Relaxed point defects in Y2Ti2O7 (Fd-3m)

Each is one defect in a periodic cell, named by the atoms that it adds and removes. Nearby atoms may have rearranged, and its site needn't be the most stable one. Unless it was free, the lattice is the bulk crystal's, which may come from another functional.

One interstitial H atom (HO56Ti16Y16, charge +1), loosely relaxed in r2SCAN:
89
Lattice="0 10.0945 0 -10.0945 0 0 0 0 10.0945" pbc="T T T"
Ti -5.069 5.026 0.018
Y -0.004 5.043 0.016
O -6.334 3.82 0.77
O -1.257 8.828 0.796
O -5.859 6.354 1.25
O -3.811 1.258 1.254
O -0.812 1.263 1.263
O -8.83 3.325 1.255
O -3.795 4.24 1.285
O -8.829 6.315 1.259
O -1.704 6.306 1.26
O -3.76 8.367 1.253
O -8.831 9.272 1.27
O -6.945 1.451 1.451
O -1.266 3.784 1.712
O -6.268 8.933 1.669
H -7.516 2.009 2.02
Y -2.531 0.001 2.531
Ti -10.067 2.511 2.518
Ti -2.478 5.036 2.521
Y -7.556 5.075 2.528
Ti -4.995 7.555 2.526
Y -0.04 7.557 2.505
Y -4.93 2.583 2.575
Ti -7.594 9.916 2.576
O -8.826 1.258 3.323
O -3.785 6.318 3.322
O -6.336 0.774 3.819
O -1.264 1.712 3.785
O -9.295 3.785 3.783
O -6.306 3.778 3.779
O -3.317 3.806 3.805
O -1.258 5.864 3.784
O -6.309 6.789 3.767
O -8.421 8.805 3.815
O -1.263 8.838 3.783
O -4.234 8.85 3.78
O -3.795 1.285 4.237
O -8.818 6.301 4.244
Ti -5.071 0.018 5.022
Y -0.006 0.016 5.042
Ti -2.487 2.525 5.04
Ti -10.068 5.046 5.046
Y -5.026 5.037 5.038
Y -7.552 2.528 5.077
Ti -7.546 7.547 5.075
Y -2.506 7.574 5.058
O -6.293 8.816 5.848
O -1.257 3.784 5.86
O -8.828 1.259 6.311
O -1.706 1.261 6.306
O -3.786 3.319 6.318
O -8.817 4.246 6.299
O -6.728 6.285 6.285
O -3.775 6.296 6.296
O -0.799 6.31 6.309
O -8.804 8.364 6.322
O -3.772 9.275 6.304
O -5.859 1.25 6.354
O -6.309 3.767 6.791
O -1.237 8.834 6.751
Ti -7.545 5.076 7.546
Ti -2.518 10.069 7.52
Ti -4.999 2.523 7.563
Y -0.037 2.505 7.554
Y -2.505 5.059 7.577
Ti -10.068 7.565 7.566
Y -5.042 7.551 7.551
Y -7.573 10.085 7.588
O -3.76 1.252 8.371
O -8.806 6.32 8.368
O -1.256 0.803 8.828
O -8.422 3.815 8.802
O -1.259 3.783 8.837
O -6.294 5.852 8.816
O -1.239 6.75 8.833
O -9.278 8.838 8.839
O -6.284 8.82 8.819
O -3.312 8.818 8.817
O -6.269 1.673 8.933
O -4.234 3.78 8.85
O -8.83 1.27 9.269
O -3.772 6.303 9.274
Ti -7.6 2.581 9.923
Y -4.886 10.004 10.007
Y -2.527 2.529 10.09
Ti -2.518 7.523 10.069
Y -7.572 7.584 10.082
Ti -0.048 10.086 10.084

One interstitial H atom (HO56Ti16Y16, charge -1), loosely relaxed in r2SCAN:
89
Lattice="0 10.0945 0 -10.0945 0 0 0 0 10.0945" pbc="T T T"
Ti -5.065 5.029 0.001
Ti -2.501 7.592 0.004
Ti -10.007 0.088 0.085
Ti -7.642 2.443 0.062
O -6.319 3.776 0.792
O -1.25 8.846 0.798
H -8.836 1.243 1.254
O -6.618 1.265 1.26
O -3.781 1.26 1.256
O -0.957 1.265 1.257
O -8.829 3.473 1.256
O -3.785 4.233 1.259
O -8.827 6.305 1.253
O -5.864 6.309 1.257
O -1.709 6.31 1.259
O -3.785 8.387 1.257
O -8.83 9.134 1.257
O -1.246 3.774 1.727
O -6.32 8.848 1.722
Ti -7.662 0.091 2.433
Ti -10.017 2.457 2.436
Y -5.023 2.524 2.522
Ti -2.512 5.036 2.516
Y -7.565 5.061 2.523
Y -0.001 7.545 2.519
Ti -5.073 7.598 2.509
Y -2.539 10.087 2.522
O -3.787 6.307 3.31
O -8.831 1.267 3.473
O -6.322 0.797 3.771
O -1.249 1.725 3.771
O -9.301 3.775 3.769
O -6.302 3.787 3.779
O -3.324 3.788 3.785
O -1.266 5.854 3.786
O -6.307 6.774 3.782
O -8.372 8.848 3.771
O -4.245 8.829 3.784
O -1.261 8.827 3.78
O -3.786 1.263 4.228
O -8.833 6.31 4.228
Ti -5.068 0.008 5.022
Ti -2.5 2.515 5.019
Ti -10.089 5.032 5.027
Y -5.054 5.05 5.046
Ti -7.579 7.593 5.021
Y -2.524 7.579 5.047
Y -7.564 2.53 5.054
Y -0.002 10.091 5.055
O -1.266 3.789 5.845
O -6.307 8.831 5.844
O -8.828 1.262 6.301
O -5.864 1.262 6.307
O -1.709 1.264 6.306
O -3.788 3.315 6.305
O -8.834 4.232 6.306
O -6.778 6.309 6.304
O -3.785 6.309 6.298
O -0.792 6.309 6.307
O -8.832 8.388 6.306
O -3.786 9.302 6.307
O -6.307 3.788 6.766
O -1.263 8.831 6.765
Y -0.004 2.523 7.539
Y -7.568 10.088 7.548
Ti -2.502 0.008 7.587
Ti -5.058 2.522 7.578
Ti -7.575 5.031 7.581
Y -2.53 5.059 7.569
Ti -10.086 7.594 7.589
Y -5.039 7.567 7.563
O -3.786 1.263 8.382
O -8.832 6.309 8.383
O -1.25 0.799 8.843
O -6.321 1.729 8.843
O -8.368 3.775 8.841
O -4.243 3.789 8.825
O -1.263 3.787 8.82
O -6.306 5.852 8.826
O -1.262 6.771 8.827
O -9.296 8.846 8.841
O -6.301 8.832 8.823
O -3.325 8.833 8.828
O -8.834 1.264 9.131
O -3.784 6.311 9.296
Y -5.032 0 10.09
Y -2.54 2.527 10.086
Y -0.001 5.059 10.088
Y -7.566 7.558 10.083

One interstitial H atom (HO56Ti16Y16, charge -3), loosely relaxed in r2SCAN:
89
Lattice="0 10.0945 0 -10.0945 0 0 0 0 10.0945" pbc="T T T"
Ti -0.061 10.028 0.023
Y -0.051 4.982 0.085
Ti -2.665 7.429 0.127
Y -5.112 10.039 0.084
Ti -4.947 5.149 0.249
O -1.276 8.814 0.844
O -6.282 3.814 0.851
O -3.582 3.984 1.058
O -6.108 6.515 1.06
O -6.772 1.268 1.248
O -0.825 1.269 1.232
O -8.826 3.32 1.247
O -8.819 9.267 1.23
O -3.806 1.228 1.261
O -8.864 6.287 1.258
O -1.62 6.297 1.265
O -3.793 8.476 1.268
O -1.215 3.826 1.767
O -6.259 8.883 1.776
H -4.832 5.262 2.257
Ti -2.766 5.139 2.418
Ti -4.953 7.329 2.42
Y -5 2.62 2.475
Ti -0.043 2.561 2.51
Y -7.476 5.097 2.477
Ti -7.53 10.049 2.508
Y -0.022 7.513 2.551
Y -2.58 10.069 2.558
O -8.848 1.244 3.348
O -3.61 6.483 3.57
O -3.393 3.816 3.743
O -1.222 5.829 3.745
O -6.277 6.701 3.745
O -6.32 0.829 3.783
O -1.275 1.711 3.768
O -9.265 3.774 3.78
O -6.332 3.764 3.796
O -8.382 8.819 3.768
O -1.259 8.831 3.802
O -4.261 8.87 3.751
O -3.788 1.277 4.229
O -8.816 6.306 4.228
Y -10.069 0.021 4.999
Y -7.577 2.516 5.007
Ti -0.037 5.039 4.971
Y -5.019 5.074 4.971
Ti -5.057 10.058 4.975
Ti -2.532 2.491 5.068
Ti -7.603 7.563 5.068
Y -2.487 7.612 5.152
O -1.267 3.786 5.838
O -6.309 8.827 5.838
O -5.874 1.249 6.312
O -8.836 1.254 6.303
O -1.732 1.262 6.292
O -3.783 3.332 6.284
O -8.845 4.219 6.309
O -6.763 6.311 6.284
O -3.802 6.297 6.33
O -0.828 6.314 6.292
O -8.835 8.361 6.289
O -3.782 9.268 6.297
O -6.312 3.782 6.732
O -1.258 8.837 6.78
Y -7.498 0.052 7.533
Y -10.044 2.594 7.522
Ti -5.05 2.576 7.597
Ti -7.519 5.04 7.594
Y -2.585 5.009 7.594
Y -5.09 7.517 7.595
Ti -0.074 7.518 7.611
Ti -2.574 10.023 7.614
O -3.773 1.263 8.365
O -8.837 6.316 8.362
O -1.257 0.752 8.81
O -6.304 1.718 8.83
O -1.263 3.749 8.822
O -8.378 3.788 8.829
O -4.268 3.808 8.783
O -6.293 5.83 8.786
O -1.289 6.716 8.838
O -9.342 8.834 8.808
O -6.346 8.832 8.826
O -3.376 8.81 8.842
O -3.803 6.295 9.179
O -8.828 1.264 9.277
Y -2.505 2.375 10.002
Y -7.717 7.579 9.99
Ti -7.599 2.495 10.093

One interstitial H atom (HO56Ti16Y16, charge -2, atomic moments summing to 0.9 μB), loosely relaxed in r2SCAN:
89
Lattice="0 10.0945 0 -10.0945 0 0 0 0 10.0945" pbc="T T T"
Ti -7.579 2.516 0.015
Y -0.041 5.004 0.039
Ti -0.042 10.05 0.013
Y -5.085 10.052 0.04
Ti -4.969 5.127 0.145
Ti -2.608 7.486 0.069
O -6.295 3.801 0.84
O -1.274 8.816 0.846
O -3.736 3.995 1.206
O -6.099 6.36 1.208
O -8.836 9.264 1.249
O -3.801 1.216 1.266
O -6.771 1.253 1.264
O -0.829 1.255 1.251
O -8.842 3.322 1.264
O -8.877 6.29 1.262
O -1.6 6.281 1.275
O -3.809 8.493 1.277
H -3.9 6.194 1.354
O -1.271 3.787 1.734
O -6.3 8.826 1.739
Ti -2.681 5.109 2.44
Ti -4.984 7.413 2.444
Y -5.048 2.505 2.516
Ti -0.047 2.533 2.517
Y -7.589 5.049 2.517
Y -0.032 7.536 2.534
Ti -7.558 10.046 2.515
Y -2.555 10.061 2.541
O -8.852 1.242 3.334
O -3.748 6.345 3.555
O -6.327 0.807 3.79
O -1.28 1.704 3.783
O -9.287 3.766 3.789
O -6.318 3.776 3.779
O -3.377 3.795 3.76
O -1.275 5.825 3.769
O -6.298 6.716 3.761
O -8.39 8.814 3.782
O -4.267 8.818 3.773
O -1.273 8.817 3.81
O -3.8 1.251 4.232
O -8.842 6.294 4.232
Y -7.58 2.514 5.028
Ti -0.045 5.035 5.008
Y -10.093 10.087 5.036
Ti -5.062 10.052 5.012
Ti -2.545 2.506 5.051
Y -5.056 5.037 5.055
Ti -7.588 7.55 5.053
Y -2.531 7.569 5.098
O -1.28 3.774 5.851
O -6.321 8.815 5.851
O -5.87 1.24 6.318
O -8.842 1.251 6.306
O -1.741 1.255 6.303
O -3.801 3.323 6.302
O -8.854 4.224 6.317
O -6.773 6.293 6.303
O -3.804 6.292 6.333
O -0.831 6.304 6.3
O -8.841 8.352 6.3
O -3.791 9.264 6.303
O -6.326 3.769 6.754
O -1.269 8.826 6.779
Y -7.552 0.015 7.565
Y -10.089 2.539 7.554
Ti -5.056 2.544 7.606
Ti -7.553 5.034 7.602
Y -2.562 5.02 7.59
Y -5.078 7.535 7.588
Ti -0.049 7.528 7.6
Ti -2.564 10.046 7.602
O -3.788 1.255 8.384
O -8.842 6.304 8.384
O -1.266 0.775 8.823
O -6.318 1.706 8.84
O -1.277 3.747 8.832
O -8.389 3.775 8.839
O -4.261 3.784 8.832
O -6.314 5.835 8.833
O -1.279 6.712 8.835
O -9.319 8.827 8.821
O -6.345 8.818 8.835
O -3.382 8.818 8.838
O -3.813 6.284 9.142
O -8.835 1.256 9.297
Y -2.535 2.446 10.069
Y -7.648 7.552 10.061
